Relaxed surfaces of Hf2BPO8 (I-4m2)

Miller indices refer to the conventional cell with roughly a = 6.4 Å, c = 5.8 Å. A slab's termination, or an adsorbate's site, needn't be the most stable one. Unless it was free, the lattice is the bulk crystal's, which may come from another functional.

A (100) slab (4 B, 8 Hf, 32 O and 4 P atoms), relaxed in r2SCAN:
48
Lattice="5.7025 0 0 0 6.4885 0 0 0 27.0678" pbc="T T F"
O 0.18 0 7.326
O 0.784 3.244 7.525
B 5.24 3.244 8.051
O 2.291 1.134 8.343
O 4.452 2.105 8.315
O 4.452 4.384 8.315
O 2.291 5.354 8.343
P 1.249 0 8.373
Hf 4.177 0 8.7
Hf 2.468 3.244 8.663
O 0.454 0 9.698
O 1.181 3.244 10.062
O 3.901 0 10.662
O 3.548 3.244 10.72
Hf 0.195 0 11.858
B 2.986 0 11.902
O 2.038 1.138 11.895
P 4.47 3.244 11.91
O 2.038 5.35 11.895
O 5.436 2.066 11.972
Hf 1.641 3.244 11.996
O 5.436 4.423 11.972
O 4.005 0 12.971
O 3.498 3.244 13.102
O 0.646 0 13.966
O 1.154 3.244 14.097
Hf 4.493 0 15.072
O 2.584 1.178 15.096
O 2.584 5.31 15.096
P 1.618 0 15.158
O 4.89 2.106 15.172
B 0.135 3.244 15.166
Hf 3.046 3.244 15.209
O 4.89 4.383 15.172
O 0.696 0 16.347
O 1.05 3.244 16.406
O 4.032 0 17.006
O 3.305 3.244 17.37
Hf 5.319 0 18.405
Hf 1.326 3.244 18.367
O 5.142 2.11 18.724
P 4.101 3.244 18.694
O 5.142 4.379 18.724
O 1.601 1.14 18.753
O 1.601 5.349 18.753
B 2.389 0 19.017
O 3.635 0 19.543
O 3.031 3.244 19.742
